Relaxed structures from a DFT study of an adlayer of CHC on Al-terminated Al3Ta(110)

They can include metastable forms and reference structures, such as a clean host or a free molecule. Learned potentials proposed many of the starting structures, and made any amorphous part.

A slab (Al66C28H14Ta18), relaxed in rev-vdW-DF2 with the first 48 atoms held:
126
Lattice="10.8783 0 0 -2.7196 12.8247 0 0 0 27.5" pbc="T T F"
Al 1.36 2.138 6
Al 4.079 2.138 6
Al 6.799 2.138 6
Al 9.518 2.138 6
Al -1.36 6.412 6
Al 1.36 6.412 6
Al 4.079 6.412 6
Al 6.799 6.412 6
Al -1.36 10.687 6
Al 1.36 10.687 6
Al 4.079 10.687 6
Al 6.799 10.687 6
Al 0 0 7.36
Ta 2.72 0 7.36
Al 5.439 0 7.36
Ta 8.159 0 7.36
Ta 0 4.275 7.36
Al 2.72 4.275 7.36
Ta 5.439 4.275 7.36
Al 8.159 4.275 7.36
Al 0 8.55 7.36
Ta 2.72 8.55 7.36
Al 5.439 8.55 7.36
Ta 8.159 8.55 7.36
Al 1.36 2.138 8.72
Al 4.079 2.138 8.72
Al 6.799 2.138 8.72
Al 9.518 2.138 8.72
Al -1.36 6.412 8.72
Al 1.36 6.412 8.72
Al 4.079 6.412 8.72
Al 6.799 6.412 8.72
Al -1.36 10.687 8.72
Al 1.36 10.687 8.72
Al 4.079 10.687 8.72
Al 6.799 10.687 8.72
Ta 0 0 10.079
Al 2.72 0 10.079
Ta 5.439 0 10.079
Al 8.159 0 10.079
Al 0 4.275 10.079
Ta 2.72 4.275 10.079
Al 5.439 4.275 10.079
Ta 8.159 4.275 10.079
Ta 0 8.55 10.079
Al 2.72 8.55 10.079
Ta 5.439 8.55 10.079
Al 8.159 8.55 10.079
Al 6.781 2.155 11.437
Al 1.314 6.418 11.391
Al 6.765 6.405 11.394
Al 4.065 10.697 11.439
Al 1.338 2.108 11.458
Al 9.521 2.113 11.48
Al 4.071 2.157 11.493
Al 9.481 6.398 11.516
Al 4.123 6.46 11.462
Al -1.328 10.676 11.481
Al 1.369 10.689 11.515
Al 6.794 10.654 11.483
Al 2.792 4.486 12.645
Al 5.308 8.584 12.719
Ta 8.151 0.017 12.755
Ta 5.405 4.273 12.771
Al 8.021 4.41 12.837
Ta 2.681 8.505 12.801
Al 2.757 12.817 12.832
Ta 2.804 0.087 12.853
Al 0.042 8.509 12.882
Ta 8.148 8.501 12.995
Al 8.194 12.446 13.005
Ta -0.137 4.195 13.067
Al 1.474 2.151 14.249
Al 6.86 2.196 14.168
Al 1.383 6.328 14.22
Al 4.229 10.853 14.227
Al 4.139 2.113 14.291
C 1.713 4.275 14.258
C 4.443 5.45 14.32
C 6.502 8.303 14.318
C -1.352 9.075 14.289
Al 1.2 10.786 14.327
Al 9.558 1.653 14.353
C 9.33 3.775 14.409
Al 6.432 6.226 14.355
Al 9.488 6.363 14.515
C 5.834 12.139 14.572
C 2.833 9.212 14.669
C 3.012 0.132 14.922
C 4.211 4.172 14.987
C -0.404 9.788 15.051
C 8.366 3.092 15.164
C 2.76 3.636 15.159
Al 3.867 7.24 15.197
Al -1.349 11.633 15.194
Al 7.484 9.893 15.304
C 5.682 7.991 15.435
C 2.758 10.309 15.528
C 5.977 11.233 15.572
C 5.472 1.527 15.694
C 0.35 1.574 15.769
C 8.062 5.942 15.815
C 0.304 6.703 15.814
H 4.801 3.974 15.897
H -0.184 9.385 16.054
H 2.512 3.58 16.235
C 0.03 12.704 16.19
H 8.292 3.245 16.25
C 10.272 1.324 16.52
C 7.046 5.846 16.521
H 6.089 8.126 16.453
H 2.873 10.305 16.619
H 5.728 11.439 16.627
C 6.073 1.088 16.676
C -0.319 6.916 16.855
C 3.293 6.76 17.002
C 8.028 9.404 17.12
H 3.044 0.262 17.165
H 9.6 1.028 17.305
H 6.262 5.736 17.253
H 6.608 0.687 17.516
H -0.895 7.15 17.731
C 3.109 6.407 18.158
C 8.288 9.291 18.31
H 2.914 6.107 19.169
H 8.516 9.195 19.353

A slab (Al66C28H14Ta18), relaxed in rev-vdW-DF2 with the first 48 atoms held:
126
Lattice="10.8783 0 0 -2.7196 12.8247 0 0 0 27.5" pbc="T T F"
Al 1.36 2.138 6
Al 4.079 2.138 6
Al 6.799 2.138 6
Al 9.518 2.138 6
Al -1.36 6.412 6
Al 1.36 6.412 6
Al 4.079 6.412 6
Al 6.799 6.412 6
Al -1.36 10.687 6
Al 1.36 10.687 6
Al 4.079 10.687 6
Al 6.799 10.687 6
Al 0 0 7.36
Ta 2.72 0 7.36
Al 5.439 0 7.36
Ta 8.159 0 7.36
Ta 0 4.275 7.36
Al 2.72 4.275 7.36
Ta 5.439 4.275 7.36
Al 8.159 4.275 7.36
Al 0 8.55 7.36
Ta 2.72 8.55 7.36
Al 5.439 8.55 7.36
Ta 8.159 8.55 7.36
Al 1.36 2.138 8.72
Al 4.079 2.138 8.72
Al 6.799 2.138 8.72
Al 9.518 2.138 8.72
Al -1.36 6.412 8.72
Al 1.36 6.412 8.72
Al 4.079 6.412 8.72
Al 6.799 6.412 8.72
Al -1.36 10.687 8.72
Al 1.36 10.687 8.72
Al 4.079 10.687 8.72
Al 6.799 10.687 8.72
Ta 0 0 10.079
Al 2.72 0 10.079
Ta 5.439 0 10.079
Al 8.159 0 10.079
Al 0 4.275 10.079
Ta 2.72 4.275 10.079
Al 5.439 4.275 10.079
Ta 8.159 4.275 10.079
Ta 0 8.55 10.079
Al 2.72 8.55 10.079
Ta 5.439 8.55 10.079
Al 8.159 8.55 10.079
Al 6.781 2.154 11.437
Al 1.313 6.418 11.391
Al 6.765 6.405 11.394
Al 4.064 10.697 11.438
Al 1.338 2.107 11.458
Al 9.521 2.112 11.48
Al 4.07 2.156 11.493
Al 9.48 6.397 11.517
Al 4.122 6.459 11.462
Al -1.329 10.675 11.481
Al 1.368 10.688 11.516
Al 6.794 10.653 11.483
Al 2.791 4.485 12.645
Al 5.308 8.583 12.72
Ta 8.15 0.016 12.755
Ta 5.404 4.272 12.771
Al 8.02 4.407 12.837
Ta 2.68 8.504 12.801
Al 2.756 12.816 12.831
Ta 2.803 0.086 12.852
Al 0.041 8.508 12.883
Ta 8.146 8.499 12.995
Al 8.193 12.444 13.006
Ta -0.138 4.193 13.068
Al 1.473 2.148 14.249
Al 6.859 2.194 14.168
Al 1.382 6.326 14.22
Al 4.227 10.85 14.225
Al 4.138 2.111 14.29
C 1.712 4.272 14.258
C 4.441 5.448 14.32
C 6.501 8.3 14.318
C -1.353 9.074 14.289
Al 1.198 10.786 14.329
Al 9.556 1.65 14.354
C 9.329 3.773 14.411
Al 6.431 6.224 14.355
Al 9.485 6.359 14.515
C 5.833 12.136 14.571
C 2.832 9.21 14.669
C 3.013 0.128 14.921
C 4.209 4.17 14.987
C -0.405 9.786 15.051
C 8.366 3.089 15.166
C 2.759 3.633 15.159
Al 3.866 7.238 15.196
Al -1.35 11.63 15.195
Al 7.483 9.89 15.304
C 5.681 7.989 15.436
C 2.757 10.307 15.528
C 5.975 11.23 15.57
C 5.471 1.523 15.694
C 0.351 1.569 15.769
C 8.058 5.938 15.814
C 0.301 6.699 15.813
H 4.801 3.971 15.897
H -0.185 9.382 16.053
H 2.511 3.577 16.236
C 0.031 12.7 16.189
H 8.291 3.242 16.252
C 10.271 1.319 16.518
C 7.044 5.843 16.521
H 6.088 8.124 16.454
H 2.873 10.303 16.619
H 5.724 11.434 16.625
C 6.063 1.079 16.678
C -0.328 6.906 16.852
C 3.286 6.758 16.999
C 8.03 9.401 17.118
H 3.049 0.256 17.164
H 9.6 1.019 17.304
H 6.26 5.734 17.255
H 6.588 0.674 17.523
H -0.908 7.137 17.726
C 3.092 6.402 18.152
C 8.292 9.288 18.308
H 2.89 6.1 19.161
H 8.524 9.189 19.351

A slab (Al66C30H15Ta18), relaxed in rev-vdW-DF2 with the first 48 atoms held:
129
Lattice="10.8783 0 0 -2.7196 12.8247 0 0 0 27.5" pbc="T T F"
Al 1.36 2.138 6
Al 4.079 2.138 6
Al 6.799 2.138 6
Al 9.518 2.138 6
Al -1.36 6.412 6
Al 1.36 6.412 6
Al 4.079 6.412 6
Al 6.799 6.412 6
Al -1.36 10.687 6
Al 1.36 10.687 6
Al 4.079 10.687 6
Al 6.799 10.687 6
Al 0 0 7.36
Ta 2.72 0 7.36
Al 5.439 0 7.36
Ta 8.159 0 7.36
Ta 0 4.275 7.36
Al 2.72 4.275 7.36
Ta 5.439 4.275 7.36
Al 8.159 4.275 7.36
Al 0 8.55 7.36
Ta 2.72 8.55 7.36
Al 5.439 8.55 7.36
Ta 8.159 8.55 7.36
Al 1.36 2.138 8.72
Al 4.079 2.138 8.72
Al 6.799 2.138 8.72
Al 9.518 2.138 8.72
Al -1.36 6.412 8.72
Al 1.36 6.412 8.72
Al 4.079 6.412 8.72
Al 6.799 6.412 8.72
Al -1.36 10.687 8.72
Al 1.36 10.687 8.72
Al 4.079 10.687 8.72
Al 6.799 10.687 8.72
Ta 0 0 10.079
Al 2.72 0 10.079
Ta 5.439 0 10.079
Al 8.159 0 10.079
Al 0 4.275 10.079
Ta 2.72 4.275 10.079
Al 5.439 4.275 10.079
Ta 8.159 4.275 10.079
Ta 0 8.55 10.079
Al 2.72 8.55 10.079
Ta 5.439 8.55 10.079
Al 8.159 8.55 10.079
Al 4.119 2.11 11.379
Al 1.322 6.357 11.368
Al 9.495 6.435 11.445
Al 1.271 2.132 11.465
Al 6.835 2.14 11.46
Al 9.481 2.149 11.508
Al 6.78 6.446 11.5
Al -1.371 10.72 11.474
Al 1.32 10.678 11.502
Al 6.782 10.715 11.479
Al 4.075 6.319 11.577
Al 4.067 10.681 11.572
Al 5.448 0.08 12.684
Ta 5.547 4.213 12.741
Al 0.062 8.439 12.737
Ta 2.628 0.117 12.834
Ta -0.064 4.302 12.754
Ta 2.675 8.446 12.835
Ta 8.221 8.601 12.825
Al 8.146 12.763 12.806
Ta 8.187 0.01 12.898
Al 2.877 3.787 12.932
Al 8.172 4.34 12.872
Al 5.352 8.562 12.872
Al 1.393 6.383 14.145
C 1.535 4.438 14.172
Al 6.525 6.24 14.237
Al 6.82 2.224 14.279
Al 9.298 6.492 14.313
C -1.324 8.772 14.338
Al -1.249 10.953 14.313
C 1.634 12.82 14.297
C 4.417 3.685 14.427
C 6.626 9.195 14.36
C 9.383 0.337 14.478
Al 9.663 2.65 14.488
C 3.241 9.399 14.483
Al 1.278 9.943 14.833
C 0.669 11.839 14.806
Al 1.212 1.538 14.871
C 0.714 3.492 14.875
C 4.886 4.997 14.915
Al 3.907 6.816 14.937
C 5.912 8.151 14.939
Al 3.916 1.853 14.967
Al 3.539 12.165 14.96
Al 6.498 11.037 15.152
C 10.211 0.947 15.431
C -0.495 9.202 15.372
C 3.284 10.255 15.555
C 8.206 3.13 15.732
C -0.15 6.472 15.683
H 0.237 3.891 15.802
H 0.248 12.122 15.797
H 5.474 4.88 15.854
C 7.691 6.395 15.854
H 5.475 8.321 15.945
C 6.11 1.298 15.986
C -2.357 11.182 15.958
H -0.825 9.024 16.406
H 10.001 0.798 16.5
C 0.731 6.293 16.525
C 2.739 1.621 16.55
H 3.587 9.909 16.551
C 7.724 3.62 16.754
C 3.688 7.214 16.862
C 6.066 0.607 17.015
C 8.089 6.79 16.95
C 5.674 11.167 16.956
C 8.46 11.212 17.186
H 1.506 6.197 17.266
C 1.975 1.528 17.511
H 7.254 4.034 17.624
H 5.99 0.06 17.935
H 8.483 7.131 17.889
C 3.641 7.395 18.072
C 5.344 11.124 18.135
H 1.286 1.458 18.331
H 8.352 11.253 18.252
H 3.61 7.562 19.131
H 5.046 11.076 19.164

A slab (Al66C30H15Ta18), relaxed in rev-vdW-DF2 with the first 48 atoms held:
129
Lattice="10.8783 0 0 -2.7196 12.8247 0 0 0 27.5" pbc="T T F"
Al 1.36 2.138 6
Al 4.079 2.138 6
Al 6.799 2.138 6
Al 9.518 2.138 6
Al -1.36 6.412 6
Al 1.36 6.412 6
Al 4.079 6.412 6
Al 6.799 6.412 6
Al -1.36 10.687 6
Al 1.36 10.687 6
Al 4.079 10.687 6
Al 6.799 10.687 6
Al 0 0 7.36
Ta 2.72 0 7.36
Al 5.439 0 7.36
Ta 8.159 0 7.36
Ta 0 4.275 7.36
Al 2.72 4.275 7.36
Ta 5.439 4.275 7.36
Al 8.159 4.275 7.36
Al 0 8.55 7.36
Ta 2.72 8.55 7.36
Al 5.439 8.55 7.36
Ta 8.159 8.55 7.36
Al 1.36 2.138 8.72
Al 4.079 2.138 8.72
Al 6.799 2.138 8.72
Al 9.518 2.138 8.72
Al -1.36 6.412 8.72
Al 1.36 6.412 8.72
Al 4.079 6.412 8.72
Al 6.799 6.412 8.72
Al -1.36 10.687 8.72
Al 1.36 10.687 8.72
Al 4.079 10.687 8.72
Al 6.799 10.687 8.72
Ta 0 0 10.079
Al 2.72 0 10.079
Ta 5.439 0 10.079
Al 8.159 0 10.079
Al 0 4.275 10.079
Ta 2.72 4.275 10.079
Al 5.439 4.275 10.079
Ta 8.159 4.275 10.079
Ta 0 8.55 10.079
Al 2.72 8.55 10.079
Ta 5.439 8.55 10.079
Al 8.159 8.55 10.079
Al 1.366 6.408 11.447
Al 6.785 2.115 11.502
Al 9.482 2.132 11.504
Al 1.351 2.161 11.472
Al 4.039 2.154 11.493
Al -1.361 6.417 11.472
Al 4.096 6.423 11.46
Al 6.78 6.408 11.494
Al -1.413 10.724 11.456
Al 1.336 10.685 11.492
Al 4.07 10.659 11.466
Al 6.795 10.7 11.477
Al 5.289 0.074 12.754
Ta 5.473 4.243 12.781
Al 2.831 4.35 12.796
Al 8.106 4.351 12.766
Ta 8.161 8.513 12.787
Al 5.515 8.577 12.757
Al -0.098 8.676 12.775
Ta -0.049 12.813 12.762
Al -0.025 0.191 12.86
Ta -0.042 4.243 12.993
Ta 2.643 8.496 13.047
Ta 5.297 12.714 13.065
C 9.412 3.513 14.153
Al -1.489 10.773 14.171
Al 3.844 2.033 14.286
Al 6.818 2.21 14.349
C 1.43 3.819 14.281
Al 6.697 6.367 14.328
Al -1.301 6.513 14.321
C 4.161 8.024 14.253
C 1.162 8.087 14.326
C 6.808 12.222 14.266
C 3.789 12.353 14.344
Al 4.144 10.274 14.438
Al 1.287 10.866 14.386
Al 1.501 5.998 14.478
C 2.72 0.005 14.84
C 5.745 4.18 14.826
C 8.244 8.304 14.84
Al 1.173 1.464 14.97
Al 4.181 5.533 15.046
Al 6.852 9.805 15.018
C 8.597 2.82 15.078
C 2.34 3.12 15.101
C 5.065 7.313 15.085
C 7.778 11.518 15.078
C 0.257 7.414 15.175
C 2.9 11.672 15.21
Al 9.547 1.095 15.453
C 5.173 1.663 15.729
C 8.058 5.783 15.701
C -0.072 10.217 15.682
C 2.429 0.299 16.079
H 8.515 3.285 16.074
C 5.584 4.546 16.086
H 5.124 7.606 16.145
C 8.01 8.582 16.108
H 7.889 11.793 16.144
H 2.439 3.389 16.164
C 5.141 10.113 16.188
C 2.461 5.868 16.25
H 0.289 7.593 16.258
H 2.98 11.78 16.298
C 9.003 5.581 16.467
C 6.027 1.521 16.604
C -0.68 9.95 16.723
H 5.811 4.096 17.049
H 7.999 8.006 17.028
H -1.081 5.334 17.149
H -0.174 12.721 17.078
C 9.177 0.674 17.34
H 6.785 1.321 17.347
C 5.282 10.168 17.405
C 2.727 5.865 17.45
H -1.128 9.788 17.683
H 3.008 5.86 18.486
H 5.439 10.248 18.463
C 9.05 0.591 18.555
H 8.947 0.513 19.619

A slab (Al66C30H15Ta18), relaxed in rev-vdW-DF2 with the first 48 atoms held:
129
Lattice="10.8783 0 0 -2.7196 12.8247 0 0 0 27.5" pbc="T T F"
Al 1.36 2.138 6
Al 4.079 2.138 6
Al 6.799 2.138 6
Al 9.518 2.138 6
Al -1.36 6.412 6
Al 1.36 6.412 6
Al 4.079 6.412 6
Al 6.799 6.412 6
Al -1.36 10.687 6
Al 1.36 10.687 6
Al 4.079 10.687 6
Al 6.799 10.687 6
Al 0 0 7.36
Ta 2.72 0 7.36
Al 5.439 0 7.36
Ta 8.159 0 7.36
Ta 0 4.275 7.36
Al 2.72 4.275 7.36
Ta 5.439 4.275 7.36
Al 8.159 4.275 7.36
Al 0 8.55 7.36
Ta 2.72 8.55 7.36
Al 5.439 8.55 7.36
Ta 8.159 8.55 7.36
Al 1.36 2.138 8.72
Al 4.079 2.138 8.72
Al 6.799 2.138 8.72
Al 9.518 2.138 8.72
Al -1.36 6.412 8.72
Al 1.36 6.412 8.72
Al 4.079 6.412 8.72
Al 6.799 6.412 8.72
Al -1.36 10.687 8.72
Al 1.36 10.687 8.72
Al 4.079 10.687 8.72
Al 6.799 10.687 8.72
Ta 0 0 10.079
Al 2.72 0 10.079
Ta 5.439 0 10.079
Al 8.159 0 10.079
Al 0 4.275 10.079
Ta 2.72 4.275 10.079
Al 5.439 4.275 10.079
Ta 8.159 4.275 10.079
Ta 0 8.55 10.079
Al 2.72 8.55 10.079
Ta 5.439 8.55 10.079
Al 8.159 8.55 10.079
Al 1.361 6.411 11.447
Al 6.785 2.118 11.499
Al 9.483 2.13 11.507
Al 1.345 2.156 11.479
Al 4.033 2.153 11.489
Al 4.092 6.424 11.465
Al 6.775 6.405 11.484
Al 9.513 6.416 11.475
Al -1.419 10.722 11.476
Al 1.335 10.691 11.481
Al 4.067 10.662 11.463
Al 6.79 10.695 11.472
Al 5.283 0.085 12.745
Ta 5.463 4.238 12.781
Al 8.098 4.343 12.76
Al 2.82 4.353 12.794
Ta 8.154 8.513 12.779
Al 5.51 8.576 12.772
Al -0.104 8.678 12.754
Ta -0.051 12.809 12.775
Al -0.026 0.16 12.86
Ta -0.05 4.248 13.001
Ta 5.293 12.729 13.045
Ta 2.635 8.504 13.057
C 9.398 3.542 14.17
Al -1.503 10.719 14.228
Al 3.848 2.048 14.282
C 1.425 3.824 14.288
Al 6.681 6.371 14.278
Al -1.324 6.509 14.317
C 4.141 8.02 14.26
C 1.131 8.098 14.316
C 6.786 12.226 14.255
C 3.788 12.383 14.331
Al 6.816 2.218 14.357
Al 4.139 10.304 14.416
Al 1.3 10.916 14.391
Al 1.488 6.011 14.471
C 5.728 4.182 14.832
C 8.393 8.394 14.842
C 2.682 0.015 14.858
Al 1.152 1.495 14.911
Al 4.17 5.545 15.027
C 8.587 2.844 15.095
C 2.343 3.13 15.103
C 5.07 7.32 15.073
Al 6.869 9.763 15.064
C 7.743 11.512 15.061
C 0.236 7.416 15.17
C 2.908 11.714 15.215
Al 9.532 1.107 15.437
C 5.164 1.667 15.737
C 8.005 5.845 15.7
C -0.252 10.248 15.745
C 2.33 0.298 16.082
H 8.508 3.3 16.096
C 5.548 4.545 16.088
H 5.136 7.596 16.138
C 8.203 8.685 16.109
C 5.104 10.109 16.149
H 7.875 11.807 16.119
H 2.431 3.383 16.172
C 2.454 5.889 16.241
H 0.265 7.58 16.255
H 3.028 11.821 16.3
C 8.938 5.615 16.473
C 6.015 1.535 16.617
C 0.641 10.127 16.586
H 5.759 4.105 17.058
H 8.4 8.213 17.065
H -0.335 12.75 17.096
H 9.718 5.359 17.168
C 9.164 0.663 17.319
H 1.397 9.966 17.333
C 5.553 10.06 17.292
H 6.773 1.339 17.361
C 2.714 5.887 17.442
H 5.976 10.062 18.279
C 9.032 0.551 18.531
H 2.993 5.875 18.479
H 8.925 0.447 19.593

A slab (Al66C32H16Ta18), relaxed in rev-vdW-DF2 with the first 48 atoms held:
132
Lattice="10.8783 0 0 -2.7196 12.8247 0 0 0 27.5" pbc="T T F"
Al 1.36 2.138 6
Al 4.079 2.138 6
Al 6.799 2.138 6
Al 9.518 2.138 6
Al -1.36 6.412 6
Al 1.36 6.412 6
Al 4.079 6.412 6
Al 6.799 6.412 6
Al -1.36 10.687 6
Al 1.36 10.687 6
Al 4.079 10.687 6
Al 6.799 10.687 6
Al 0 0 7.36
Ta 2.72 0 7.36
Al 5.439 0 7.36
Ta 8.159 0 7.36
Ta 0 4.275 7.36
Al 2.72 4.275 7.36
Ta 5.439 4.275 7.36
Al 8.159 4.275 7.36
Al 0 8.55 7.36
Ta 2.72 8.55 7.36
Al 5.439 8.55 7.36
Ta 8.159 8.55 7.36
Al 1.36 2.138 8.72
Al 4.079 2.138 8.72
Al 6.799 2.138 8.72
Al 9.518 2.138 8.72
Al -1.36 6.412 8.72
Al 1.36 6.412 8.72
Al 4.079 6.412 8.72
Al 6.799 6.412 8.72
Al -1.36 10.687 8.72
Al 1.36 10.687 8.72
Al 4.079 10.687 8.72
Al 6.799 10.687 8.72
Ta 0 0 10.079
Al 2.72 0 10.079
Ta 5.439 0 10.079
Al 8.159 0 10.079
Al 0 4.275 10.079
Ta 2.72 4.275 10.079
Al 5.439 4.275 10.079
Ta 8.159 4.275 10.079
Ta 0 8.55 10.079
Al 2.72 8.55 10.079
Ta 5.439 8.55 10.079
Al 8.159 8.55 10.079
Al 4.182 6.441 11.305
Al 4.042 2.143 11.397
Al 6.793 2.088 11.413
Al 1.376 2.209 11.44
Al 1.35 6.416 11.402
Al 6.719 10.641 11.44
Al -1.355 10.7 11.391
Al 9.601 2.058 11.546
Al 6.901 6.35 11.479
Al 1.329 10.677 11.533
Al -1.337 6.431 11.581
Al 4.051 10.657 11.56
Ta 2.624 0.073 12.66
Ta 8.15 8.642 12.731
Ta 8.128 0.02 12.762
Al 8.012 3.938 12.771
Ta 5.391 4.173 12.771
Al -0.018 8.479 12.76
Al 5.24 0.124 12.856
Al 5.587 8.205 12.946
Ta 2.833 8.443 12.925
Al 8.046 12.396 12.918
Ta 0.044 4.359 13.061
Al 3.119 5.47 13.293
Al 0.696 1.912 14.039
Al 3.288 2.535 13.983
C -1.369 9.537 14.184
Al 0.393 10.675 14.198
C 9.262 3.794 14.251
Al 6.271 10.652 14.258
C 1.099 -0.001 14.381
C 6.391 0.047 14.429
C 1.622 4.959 14.444
Al 7.847 6.615 14.389
C 1.204 8.029 14.35
Al 3.306 10.787 14.379
C 4.824 5.297 14.533
C 4.31 8.472 14.489
C 7.818 0.067 14.808
Al 5.871 2.05 14.761
C 1.582 3.544 14.801
C 5.921 4.495 14.755
C 1.701 9.373 14.842
C 9.2 5.131 14.885
Al -0.456 6.848 14.924
C 9.032 8.329 14.916
C -0.28 12.402 14.857
Al 8.893 1.97 14.971
C 4.731 9.703 15.184
Al 1.967 6.575 15.489
Al 4.91 6.959 15.534
H 2.949 0.154 15.635
H 6.573 4.483 15.632
Al -1.734 11.084 15.563
H 1.271 3.353 15.847
H 8.437 8.579 15.809
H 2.184 9.324 15.838
H 5.401 12.645 15.836
C 4.12 2.159 15.871
H 9.315 5.031 15.988
C 7.148 10.911 16.049
C 7.18 2.386 16.242
C 10.291 1.586 16.315
H 4.983 9.631 16.257
C 6.648 6.908 16.452
C 0.239 6.494 16.82
C 3.274 6.925 16.922
C 3.893 2.13 17.079
C 7.607 6.85 17.219
C -0.815 10.627 17.239
C 0.123 1.459 17.305
C 7.698 2.638 17.327
C 7.196 11.049 17.272
H 8.506 6.836 17.811
C 4.023 7.168 17.866
C 0.339 6.218 18.012
H 0.8 1.293 18.12
H 3.707 2.092 18.136
C -0.163 10.325 18.23
H 8.202 2.832 18.254
H 7.303 11.18 18.332
H 4.686 7.375 18.685
H 0.463 5.986 19.052
H 0.422 10.049 19.085

A slab (Al66C32H16Ta18), relaxed in rev-vdW-DF2 with the first 48 atoms held:
132
Lattice="10.8783 0 0 -2.7196 12.8247 0 0 0 27.5" pbc="T T F"
Al 1.36 2.138 6
Al 4.079 2.138 6
Al 6.799 2.138 6
Al 9.518 2.138 6
Al -1.36 6.412 6
Al 1.36 6.412 6
Al 4.079 6.412 6
Al 6.799 6.412 6
Al -1.36 10.687 6
Al 1.36 10.687 6
Al 4.079 10.687 6
Al 6.799 10.687 6
Al 0 0 7.36
Ta 2.72 0 7.36
Al 5.439 0 7.36
Ta 8.159 0 7.36
Ta 0 4.275 7.36
Al 2.72 4.275 7.36
Ta 5.439 4.275 7.36
Al 8.159 4.275 7.36
Al 0 8.55 7.36
Ta 2.72 8.55 7.36
Al 5.439 8.55 7.36
Ta 8.159 8.55 7.36
Al 1.36 2.138 8.72
Al 4.079 2.138 8.72
Al 6.799 2.138 8.72
Al 9.518 2.138 8.72
Al -1.36 6.412 8.72
Al 1.36 6.412 8.72
Al 4.079 6.412 8.72
Al 6.799 6.412 8.72
Al -1.36 10.687 8.72
Al 1.36 10.687 8.72
Al 4.079 10.687 8.72
Al 6.799 10.687 8.72
Ta 0 0 10.079
Al 2.72 0 10.079
Ta 5.439 0 10.079
Al 8.159 0 10.079
Al 0 4.275 10.079
Ta 2.72 4.275 10.079
Al 5.439 4.275 10.079
Ta 8.159 4.275 10.079
Ta 0 8.55 10.079
Al 2.72 8.55 10.079
Ta 5.439 8.55 10.079
Al 8.159 8.55 10.079
Al 4.118 2.159 11.348
Al 1.427 2.15 11.426
Al 9.546 2.152 11.442
Al 1.307 6.393 11.419
Al -1.394 10.723 11.406
Al 6.837 2.13 11.459
Al 4.1 6.41 11.464
Al 6.81 6.42 11.522
Al 4.017 10.669 11.5
Al 6.756 10.715 11.454
Al -1.372 6.506 11.616
Al 1.332 10.628 11.593
Al 5.178 8.569 12.649
Ta 2.852 0.075 12.742
Al 2.835 4.538 12.723
Ta 0.015 4.189 12.787
Ta 5.56 4.263 12.788
Al 8.199 4.293 12.793
Al 2.743 12.808 12.837
Al 0.012 0.048 12.861
Ta 8.148 0.02 12.855
Ta 2.572 8.348 12.871
Ta 7.873 8.678 12.989
Al -0.231 8.758 12.987
Al 4.078 2.231 13.962
C 1.406 0.273 14.224
C 9.703 4.991 14.166
Al 6.763 2.204 14.267
Al 1.321 2.275 14.303
C 1.611 4.409 14.329
C 6.3 8.867 14.308
C -1.69 9.761 14.298
Al 6.994 10.899 14.257
C 4.219 12.293 14.336
Al 9.5 2.025 14.387
C 5.682 5.832 14.409
C 0.868 8 14.446
Al 1.305 11.139 14.466
C 2.787 3.657 14.731
Al 3.747 9.841 14.684
Al 1.818 6.318 14.773
C 5.912 4.623 14.909
Al 4.39 7.263 14.89
C 1.589 9.206 14.949
C -0.248 12.454 15.021
Al 7.517 6.911 15.102
C 9.132 5.636 15.222
C 8.83 8.64 15.208
C 3.253 11.691 15.166
C 5.397 9.004 15.431
C 5.327 1.752 15.629
H 3.375 4.025 15.59
H 2.963 0.307 15.745
Al -0.64 7.348 15.695
C 8.129 2.66 15.778
Al -1.253 10.95 15.793
C -0.048 2.065 15.92
H 6.118 4.271 15.925
H 8.158 8.971 16.033
H 2.027 9.072 15.974
H 9.001 5.013 16.124
C 7.461 11.371 16.117
H 3.209 12.012 16.221
C 2.99 6.507 16.351
H 5.817 9.228 16.423
C 4.575 1.695 16.604
C 0.774 2.395 16.778
C 7.978 3.02 16.943
C 7.139 6.937 17.042
C 3.895 6.706 17.169
C 7.795 11.789 17.224
C -0.402 10.399 17.442
H 3.947 1.608 17.472
C -0.022 6.878 17.478
H 1.427 2.735 17.56
H 4.696 6.855 17.874
H 7.837 3.347 17.957
H 8.066 12.139 18.202
C 7.178 6.926 18.265
C 0.219 10.142 18.462
C 0.316 6.424 18.561
H 7.247 6.937 19.335
H 0.753 9.857 19.347
H 0.627 6.055 19.518
